Relaxed structures from a DFT study of Te on Si's site at the Lomer edge dislocation in Si (Fd-3m)

They can include metastable forms and reference structures, such as a clean host or a free molecule. Learned potentials proposed many of the starting structures, and made any amorphous part.

The defect in the dipole's cell (Si559Te, charge +2, net moment 0.1 μB), relaxed in r2SCAN:
560
Lattice="19.118 -19.3038 -1.9265 19.1181 19.3038 1.9234 0 0 15.3992" pbc="T T T"
Si 19.213 -17.245 0
Si 21.225 -15.862 -0.002
Si 17.413 -15.825 0.004
Si 15.893 -11.682 -0.002
Si 19.628 -11.737 -0.002
Si 23.466 -11.732 -0.003
Si 12.126 -11.561 -0.001
Si 25.446 -10.371 -0.001
Si 10.196 -10.295 -0.001
Si 14.05 -10.296 -0.001
Si 17.781 -10.32 -0.002
Si 21.549 -10.344 -0.002
Si 8.272 -6.475 0
Si 12.108 -6.475 -0.001
Si 15.814 -6.312 -0.001
Si 19.513 -6.197 0
Si 23.371 -6.177 0.003
Si 27.309 -6.059 0
Si 31.321 -6.062 0.001
Si 10.191 -5.237 0
Si 6.493 -5.024 0
Si 13.89 -5.022 0
Si 17.565 -4.813 0
Si 21.373 -4.805 0.001
Si 25.251 -4.741 0.01
Si 33.377 -4.743 0.009
Si 9 -1.244 0
Si 11.378 -1.244 0.001
Si 5.42 -0.764 0
Si 14.96 -0.763 0.001
Si 1.562 -0.707 0.002
Si 18.823 -0.706 0.003
Si 22.687 -0.663 0.007
Si 35.94 -0.662 0.004
Si 26.575 -0.487 0.045
Si 32.053 -0.49 0.043
Si 29.317 -4.691 0.146
Si 18.861 -18.59 1.923
Si 17.59 -14.476 1.928
Si 21.399 -14.493 1.923
Si 19.538 -13.1 1.925
Si 23.398 -13.133 1.923
Si 15.827 -12.995 1.922
Si 10.192 -9.016 1.924
Si 14.045 -9.013 1.924
Si 17.776 -8.986 1.924
Si 21.542 -8.957 1.924
Si 25.437 -8.938 1.925
Si 29.313 -8.926 1.922
Si 8.263 -7.749 1.925
Si 12.124 -7.748 1.925
Si 15.889 -7.623 1.925
Si 19.618 -7.563 1.925
Si 23.457 -7.573 1.928
Si 27.366 -7.492 1.935
Si 10.189 -3.993 1.925
Si 6.584 -3.723 1.925
Si 13.794 -3.722 1.925
Si 17.373 -3.458 1.924
Si 21.196 -3.435 1.926
Si 25.139 -3.34 1.93
Si 33.49 -3.342 1.929
Si 29.315 -3.084 1.943
Si 8.502 -2.476 1.925
Si 11.876 -2.476 1.926
Si 4.992 -2.096 1.925
Si 15.39 -2.094 1.925
Si 19.184 -2.049 1.926
Si 23.035 -2.016 1.928
Si 35.592 -2.017 1.925
Si 27.027 -1.891 1.923
Si 31.602 -1.892 1.922
Si 7.941 1.898 1.925
Si 12.44 1.897 1.926
Si 3.947 2.025 1.925
Si 16.437 2.023 1.927
Si 20.294 2.057 1.928
Si 24.074 2.123 1.945
Si 34.554 2.124 1.94
Si 27.627 2.468 1.918
Si 31.004 2.468 1.917
Si 10.19 3.114 1.925
Si 6.048 3.347 1.924
Si 14.335 3.345 1.927
Si 18.281 3.438 1.927
Si 22.097 3.477 1.934
Si 25.704 3.717 1.923
Si 32.927 3.718 1.92
Si 29.316 3.985 1.919
Si 8.255 7.484 1.924
Si 12.131 7.483 1.925
Si 16.039 7.569 1.926
Si 19.878 7.563 1.926
Si 23.613 7.619 1.925
Si 27.381 7.742 1.923
Si 10.193 8.924 1.927
Si 14.059 8.931 1.926
Si 17.957 8.956 1.926
Si 21.725 8.982 1.925
Si 25.459 9.007 1.924
Si 23.687 12.99 1.925
Si 16.137 13.124 1.929
Si 19.991 13.103 1.926
Si 18.134 14.496 1.926
Si 21.939 14.487 1.924
Si 19.208 -17.246 3.847
Si 21.222 -15.864 3.846
Si 17.399 -15.839 3.846
Si 15.891 -11.684 3.848
Si 19.63 -11.734 3.847
Si 23.467 -11.731 3.848
Si 12.125 -11.562 3.848
Si 10.196 -10.295 3.849
Si 14.049 -10.297 3.849
Si 17.78 -10.321 3.848
Si 21.55 -10.343 3.849
Si 8.271 -6.475 3.85
Si 12.109 -6.474 3.849
Si 15.818 -6.311 3.848
Si 19.52 -6.194 3.848
Si 23.386 -6.167 3.849
Si 27.344 -6.03 3.849
Si 31.283 -6.031 3.849
Si 10.191 -5.237 3.85
Si 6.49 -5.024 3.85
Si 13.892 -5.022 3.85
Si 17.57 -4.814 3.849
Si 21.385 -4.806 3.849
Si 8.999 -1.244 3.849
Si 5.415 -0.764 3.85
Si 14.964 -0.763 3.85
Si 1.55 -0.708 3.85
Si 35.918 -0.664 3.849
Si 31.975 -0.54 3.85
Si 7.546 0.548 3.849
Si 3.61 0.671 3.849
Si 34.113 0.77 3.847
Si 28.125 1.239 3.845
Si 30.507 1.239 3.845
Si 10.192 4.575 3.85
Si 6.171 4.744 3.849
Si 25.611 5.018 3.848
Si 33.017 5.02 3.845
Si 29.315 5.229 3.846
Si 23.683 6.306 3.849
Si 27.396 6.467 3.848
Si 31.234 6.468 3.847
Si 25.458 10.289 3.849
Si 23.617 11.678 3.849
Si 22.127 15.843 3.849
Si 20.321 17.253 3.848
Si 25.446 -10.369 3.851
Si 25.277 -4.74 3.851
Si 33.349 -4.742 3.85
Si 29.314 -4.573 3.856
Si 11.379 -1.244 3.851
Si 18.834 -0.707 3.851
Si 22.709 -0.664 3.852
Si 26.655 -0.54 3.851
Si 12.834 0.547 3.85
Si 16.774 0.67 3.851
Si 20.648 0.712 3.851
Si 24.518 0.769 3.851
Si 14.213 4.742 3.851
Si 18.105 4.808 3.852
Si 21.916 4.825 3.857
Si 8.232 6.038 3.85
Si 12.153 6.037 3.851
Si 16.106 6.168 3.851
Si 19.968 6.2 3.854
Si 17.964 10.344 3.851
Si 21.729 10.315 3.851
Si 14.07 10.362 3.853
Si 16.049 11.728 3.855
Si 19.887 11.738 3.851
Si 12.142 11.809 3.863
Si 18.309 15.866 3.851
Si 18.861 -18.59 5.771
Si 17.59 -14.477 5.765
Si 21.399 -14.493 5.77
Si 19.538 -13.102 5.768
Si 23.397 -13.134 5.771
Si 15.826 -12.997 5.772
Si 10.192 -9.015 5.774
Si 14.046 -9.012 5.772
Si 17.778 -8.985 5.772
Si 21.546 -8.953 5.772
Si 25.445 -8.931 5.772
Si 29.312 -8.922 5.772
Si 8.262 -7.749 5.775
Si 12.124 -7.748 5.774
Si 15.89 -7.623 5.773
Si 19.621 -7.562 5.772
Si 23.463 -7.568 5.773
Si 27.373 -7.481 5.772
Si 10.189 -3.993 5.774
Si 6.583 -3.723 5.774
Si 13.796 -3.722 5.774
Si 17.376 -3.458 5.773
Si 21.203 -3.434 5.773
Si 25.153 -3.339 5.773
Si 33.475 -3.341 5.772
Si 29.315 -3.098 5.772
Si 8.502 -2.476 5.774
Si 11.877 -2.476 5.775
Si 4.989 -2.097 5.774
Si 15.392 -2.095 5.774
Si 19.188 -2.05 5.774
Si 23.046 -2.019 5.774
Si 35.581 -2.02 5.771
Si 27.049 -1.894 5.773
Si 31.58 -1.895 5.772
Si 7.94 1.898 5.774
Si 12.441 1.897 5.775
Si 3.944 2.024 5.773
Si 16.44 2.022 5.775
Si 20.298 2.055 5.774
Si 24.099 2.1 5.774
Si 34.53 2.103 5.77
Si 27.625 2.471 5.772
Si 31.006 2.471 5.771
Si 10.19 3.113 5.774
Si 6.047 3.346 5.773
Si 14.336 3.344 5.775
Si 18.284 3.437 5.775
Si 22.112 3.461 5.775
Si 25.705 3.718 5.773
Si 32.926 3.719 5.771
Si 29.316 3.985 5.772
Si 8.257 7.487 5.774
Si 12.13 7.486 5.775
Si 16.038 7.569 5.776
Si 19.875 7.567 5.776
Si 23.616 7.618 5.775
Si 27.382 7.741 5.773
Si 10.194 8.929 5.776
Si 14.059 8.932 5.778
Si 17.955 8.958 5.777
Si 21.727 8.98 5.775
Si 25.46 9.006 5.774
Si 23.683 12.991 5.774
Si 16.122 13.134 5.776
Si 19.984 13.106 5.775
Si 18.122 14.496 5.775
Si 21.933 14.487 5.773
Si 19.213 -17.244 7.693
Si 21.225 -15.862 7.695
Si 17.413 -15.825 7.688
Si 15.893 -11.683 7.696
Si 19.628 -11.738 7.694
Si 23.466 -11.732 7.695
Si 12.126 -11.561 7.697
Si 25.446 -10.37 7.694
Si 10.196 -10.295 7.699
Si 14.05 -10.296 7.697
Si 17.781 -10.321 7.696
Si 21.548 -10.346 7.695
Si 8.271 -6.475 7.699
Si 12.109 -6.474 7.698
Si 15.817 -6.311 7.697
Si 19.52 -6.195 7.696
Si 23.386 -6.167 7.696
Si 27.344 -6.03 7.695
Si 31.283 -6.031 7.695
Si 10.191 -5.237 7.699
Si 6.49 -5.024 7.699
Si 13.892 -5.022 7.699
Si 17.57 -4.814 7.698
Si 21.384 -4.806 7.696
Si 25.277 -4.74 7.694
Si 33.349 -4.742 7.694
Si 29.314 -4.573 7.689
Si 8.999 -1.244 7.698
Si 11.379 -1.244 7.699
Si 5.415 -0.764 7.698
Si 14.964 -0.763 7.698
Si 1.55 -0.708 7.697
Si 18.834 -0.707 7.698
Si 22.709 -0.664 7.695
Si 35.918 -0.664 7.692
Si 26.656 -0.54 7.695
Si 31.975 -0.54 7.693
Si 7.546 0.548 7.698
Si 12.834 0.547 7.699
Si 3.61 0.671 7.698
Si 16.774 0.67 7.7
Si 20.648 0.713 7.699
Si 24.518 0.769 7.698
Si 34.113 0.77 7.694
Si 28.124 1.24 7.699
Si 30.507 1.239 7.698
Si 10.192 4.575 7.699
Si 6.172 4.744 7.697
Si 14.213 4.742 7.699
Si 18.106 4.807 7.699
Si 21.916 4.824 7.693
Si 25.611 5.018 7.699
Si 33.017 5.018 7.697
Si 29.315 5.229 7.698
Si 8.232 6.039 7.698
Si 12.152 6.038 7.699
Si 16.107 6.166 7.7
Si 19.969 6.199 7.697
Si 23.683 6.305 7.699
Si 27.396 6.467 7.698
Si 31.234 6.467 7.697
Si 17.96 10.347 7.7
Si 21.727 10.316 7.699
Si 25.457 10.29 7.698
Si 14.062 10.371 7.699
Si 16.043 11.733 7.699
Si 19.884 11.739 7.698
Si 23.615 11.678 7.698
Si 12.134 11.821 7.699
Si 22.124 15.843 7.698
Si 18.302 15.867 7.698
Si 20.317 17.252 7.697
Si 18.873 -18.586 9.619
Si 17.589 -14.478 9.619
Si 21.399 -14.493 9.62
Si 19.537 -13.102 9.621
Si 23.398 -13.133 9.62
Si 15.829 -12.994 9.621
Si 10.192 -9.016 9.623
Si 14.045 -9.013 9.622
Si 17.776 -8.986 9.621
Si 21.542 -8.958 9.619
Si 25.437 -8.939 9.619
Si 29.313 -8.926 9.623
Si 8.263 -7.749 9.624
Si 12.124 -7.748 9.623
Si 15.889 -7.623 9.622
Si 19.619 -7.563 9.62
Si 23.457 -7.573 9.616
Si 27.366 -7.492 9.609
Si 10.189 -3.993 9.624
Si 6.584 -3.723 9.624
Si 13.794 -3.722 9.623
Si 17.373 -3.458 9.621
Si 21.196 -3.436 9.62
Si 25.138 -3.34 9.615
Si 33.49 -3.342 9.614
Si 29.315 -3.084 9.601
Si 8.502 -2.476 9.623
Si 11.876 -2.476 9.624
Si 4.992 -2.096 9.623
Si 15.39 -2.094 9.623
Si 19.184 -2.049 9.623
Si 23.035 -2.016 9.62
Si 35.592 -2.017 9.617
Si 27.027 -1.891 9.624
Si 31.602 -1.892 9.621
Si 7.941 1.898 9.623
Si 12.44 1.897 9.624
Si 3.947 2.025 9.621
Si 16.437 2.023 9.623
Si 20.294 2.056 9.621
Si 24.073 2.123 9.604
Si 34.553 2.123 9.601
Si 27.627 2.468 9.627
Si 31.004 2.467 9.627
Si 10.19 3.114 9.623
Si 6.048 3.347 9.622
Si 14.335 3.345 9.624
Si 18.281 3.437 9.624
Si 22.097 3.477 9.617
Si 25.704 3.716 9.624
Si 32.926 3.717 9.622
Si 29.316 3.985 9.625
Si 8.257 7.486 9.623
Si 12.13 7.485 9.624
Si 16.039 7.568 9.623
Si 19.878 7.562 9.623
Si 23.613 7.619 9.623
Si 27.381 7.742 9.622
Si 10.193 8.929 9.622
Si 14.059 8.931 9.62
Si 17.957 8.954 9.622
Si 21.725 8.981 9.623
Si 25.459 9.006 9.622
Si 23.683 12.991 9.623
Si 16.122 13.135 9.622
Si 19.984 13.106 9.623
Si 18.122 14.496 9.622
Si 21.933 14.487 9.622
Si 29.317 -4.691 11.399
Si 19.212 -17.245 11.546
Si 21.224 -15.862 11.546
Si 17.408 -15.829 11.546
Si 15.893 -11.682 11.547
Si 19.629 -11.737 11.546
Si 23.466 -11.732 11.546
Si 12.126 -11.56 11.547
Si 25.446 -10.371 11.545
Si 10.196 -10.295 11.549
Si 14.05 -10.295 11.548
Si 17.781 -10.32 11.547
Si 21.549 -10.344 11.546
Si 8.272 -6.475 11.549
Si 12.108 -6.475 11.548
Si 15.814 -6.312 11.547
Si 19.513 -6.197 11.545
Si 23.371 -6.177 11.541
Si 27.309 -6.059 11.544
Si 31.321 -6.062 11.543
Si 10.191 -5.238 11.548
Si 6.492 -5.024 11.548
Si 13.89 -5.022 11.548
Si 17.565 -4.813 11.547
Si 21.373 -4.805 11.545
Si 25.25 -4.741 11.535
Si 33.377 -4.744 11.534
Si 8.999 -1.244 11.547
Si 11.378 -1.244 11.549
Si 5.42 -0.763 11.547
Si 14.959 -0.763 11.547
Si 1.561 -0.707 11.545
Si 18.823 -0.706 11.546
Si 22.686 -0.663 11.54
Si 35.94 -0.662 11.537
Si 26.573 -0.487 11.502
Si 32.052 -0.49 11.5
Si 7.548 0.549 11.548
Si 12.832 0.548 11.549
Si 3.616 0.673 11.547
Si 16.768 0.672 11.549
Si 20.635 0.715 11.548
Si 24.467 0.806 11.527
Si 34.161 0.805 11.525
Si 10.192 4.574 11.548
Si 6.171 4.744 11.547
Si 14.213 4.742 11.549
Si 18.105 4.807 11.549
Si 21.918 4.822 11.548
Si 25.608 5.02 11.547
Si 33.02 5.021 11.544
Si 29.314 5.235 11.547
Si 8.232 6.038 11.547
Si 12.153 6.037 11.548
Si 16.106 6.167 11.549
Si 19.969 6.199 11.549
Si 23.681 6.308 11.548
Si 27.394 6.469 11.547
Si 31.236 6.47 11.546
Si 17.965 10.342 11.546
Si 21.728 10.315 11.548
Si 25.457 10.289 11.547
Si 14.07 10.362 11.545
Si 16.05 11.728 11.543
Si 19.886 11.738 11.546
Si 23.616 11.678 11.547
Si 12.142 11.809 11.535
Si 22.127 15.843 11.547
Si 18.309 15.866 11.545
Si 20.321 17.253 11.545
Si 28.119 1.232 11.557
Si 30.51 1.232 11.556
Si 18.873 -18.586 13.474
Si 17.589 -14.478 13.473
Si 21.399 -14.493 13.471
Si 19.537 -13.101 13.471
Si 23.397 -13.133 13.471
Si 15.828 -12.994 13.472
Si 10.192 -9.016 13.473
Si 14.046 -9.013 13.473
Si 17.777 -8.985 13.472
Si 21.543 -8.956 13.472
Si 25.437 -8.939 13.472
Si 29.313 -8.935 13.472
Si 8.263 -7.748 13.474
Si 12.124 -7.748 13.474
Si 15.89 -7.622 13.473
Si 19.619 -7.561 13.472
Si 23.459 -7.57 13.472
Si 27.371 -7.499 13.472
Si 10.189 -3.995 13.474
Si 6.591 -3.726 13.474
Si 13.787 -3.725 13.473
Si 17.352 -3.462 13.472
Si 21.142 -3.443 13.472
Si 24.988 -3.382 13.472
Si 33.64 -3.384 13.471
Te 29.323 -3 13.472
Si 8.506 -2.476 13.473
Si 11.873 -2.475 13.475
Si 5.004 -2.095 13.473
Si 15.378 -2.093 13.474
Si 19.153 -2.046 13.474
Si 22.959 -2.014 13.474
Si 35.67 -2.013 13.47
Si 26.63 -1.751 13.473
Si 31.992 -1.759 13.471
Si 7.941 1.898 13.473
Si 12.44 1.897 13.474
Si 3.946 2.025 13.473
Si 16.438 2.023 13.475
Si 20.294 2.056 13.474
Si 24.084 2.115 13.474
Si 34.545 2.117 13.47
Si 27.624 2.476 13.472
Si 31.006 2.477 13.471
Si 10.19 3.114 13.474
Si 6.048 3.347 13.473
Si 14.335 3.344 13.475
Si 18.281 3.439 13.475
Si 22.103 3.471 13.475
Si 25.701 3.722 13.473
Si 32.929 3.722 13.471
Si 29.316 3.99 13.472
Si 8.256 7.484 13.473
Si 12.131 7.483 13.474
Si 16.039 7.568 13.474
Si 19.877 7.563 13.475
Si 23.613 7.619 13.474
Si 27.38 7.743 13.472
Si 10.194 8.924 13.471
Si 14.06 8.931 13.472
Si 17.956 8.956 13.474
Si 21.725 8.982 13.474
Si 25.458 9.007 13.473
Si 23.686 12.99 13.472
Si 16.137 13.124 13.468
Si 19.991 13.103 13.471
Si 18.134 14.497 13.47
Si 21.939 14.488 13.472
Si 7.548 0.549 15.399
Si 12.832 0.548 15.4
Si 3.616 0.673 15.399
Si 16.768 0.672 15.401
Si 20.635 0.716 15.402
Si 24.468 0.805 15.421
Si 34.161 0.805 15.415
Si 28.119 1.233 15.387
Si 30.511 1.232 15.387
Si 10.192 4.574 15.399
Si 6.171 4.744 15.398
Si 14.214 4.741 15.4
Si 18.105 4.807 15.401
Si 21.918 4.822 15.402
Si 25.608 5.02 15.399
Si 33.02 5.021 15.396
Si 29.315 5.235 15.397
Si 8.232 6.038 15.398
Si 12.153 6.036 15.399
Si 16.106 6.167 15.4
Si 19.969 6.199 15.4
Si 23.681 6.308 15.399
Si 27.394 6.469 15.398
Si 31.236 6.47 15.396
Si 17.964 10.344 15.399
Si 21.728 10.316 15.399
Si 25.457 10.29 15.398
Si 14.071 10.363 15.399
Si 16.048 11.731 15.399
Si 19.886 11.74 15.398
Si 23.616 11.679 15.398
Si 12.137 11.803 15.399
Si 22.148 15.84 15.398
Si 18.364 15.858 15.398
Si 20.352 17.256 15.396
